Crystal record: HfNb3O6 (R-3)

The starting structure is a guess, made by putting other elements into another crystal's structure, and relaxing or resizing it with learned potentials.

Structure relaxed by HSE06 in our DFT code. Relaxed separately: r2SCAN (our DFT code) and the machine-learned potential MACE-MPA-0.

Computing times, on virtual CPUs of a shared AMD EPYC server
Method | k-points | One run
HSE06 (our DFT code) | 3×3×3 | 46 s on 2 CPUs
HSE06 (VASP) | 3×3×3 | not given
r2SCAN (our DFT code) | 3×3×3 | 42 s on 1 CPU
LAK (VASP) | 3×3×3 | not given
mTASK (VASP) | 3×3×3 | not given
DD-r2SCANH (VASP) | 2×2×2 | not given
MACE-MPA-0 | n/a | under 1 s on 1 CPU
PBEsol+DMFT (w2dynamics) | 6×6×6 | not given
One run is the wall time to compute the 20-atom cell from scratch, at fixed geometry with those k-points, plus any analysis of its bands, orbitals and charges, which differs between methods. One run of DD-r2SCANH (VASP) leaves out the run for its permittivity. DMFT's k-points and times are for primitive cells, which can have fewer atoms, and one run covers its bands and all the iterations of its loop.

The crystal is trigonal (R-3). Its primitive cell in extended XYZ format, in Å:
20
Lattice="4.0678 2.3485 4.8352 -4.0678 2.3485 4.8352 0 -4.697 4.8352" pbc="T T T"
O -0.655 1.431 9.752
O 0.655 -1.431 4.754
O -0.912 -1.283 9.752
O 0.912 1.283 4.754
O 1.567 -0.148 9.752
O -1.567 0.148 4.754
O 2.666 1.213 7.212
O -2.666 -1.213 7.293
O -2.384 1.702 7.212
O 2.384 -1.702 7.293
O -0.282 -2.915 7.212
O 0.282 2.915 7.293
Nb -0.681 1.473 6.133
Nb 0.681 -1.473 8.372
Nb -0.935 -1.326 6.133
Nb 0.935 1.326 8.372
Nb 1.617 -0.147 6.133
Nb -1.617 0.147 8.372
Hf 0 0 3.259
Hf 0 0 11.246

Hf has 6 O at 2.01 to 2.17 Å; Nb has 5 O at 2.03 to 2.30 Å.

At 0 K, PBEsol in our DFT code finds no imaginary vibration at the zone centre.

Property | HSE06 | r2SCAN | MACE-MPA-0
Band gap (eV) | 2.03 | 1.27 | n/a
Formation energy (eV/atom) | −2.788 | −2.896 | −2.741
Volume per atom (Å³) | 13.86 | 13.96 | 14.37
Bulk modulus (GPa) | n/a | n/a | 132
Harmonic-mean hole mass (m_e) | n/a | 2.87 | n/a
Shear modulus (GPa) | n/a | n/a | 51

In HSE06 the gap is indirect; the valence edge is mainly Nb d. PBEsol in our DFT code disagrees on the shear modulus, giving 67 GPa. Dynamical mean-field theory (PBEsol+DMFT in w2dynamics; U = 3.1 eV and J = 0.48 eV on Nb d; a static U of 8 eV on O p) describes the paramagnet at 600 K. Such results depend on U and J, and a gap is typically 0.6 eV off. The paramagnet is an insulator, whose states are 88% Nb d just below the gap and 67% just above. It has a gap of about 0.8 eV and no large unscreened d moment.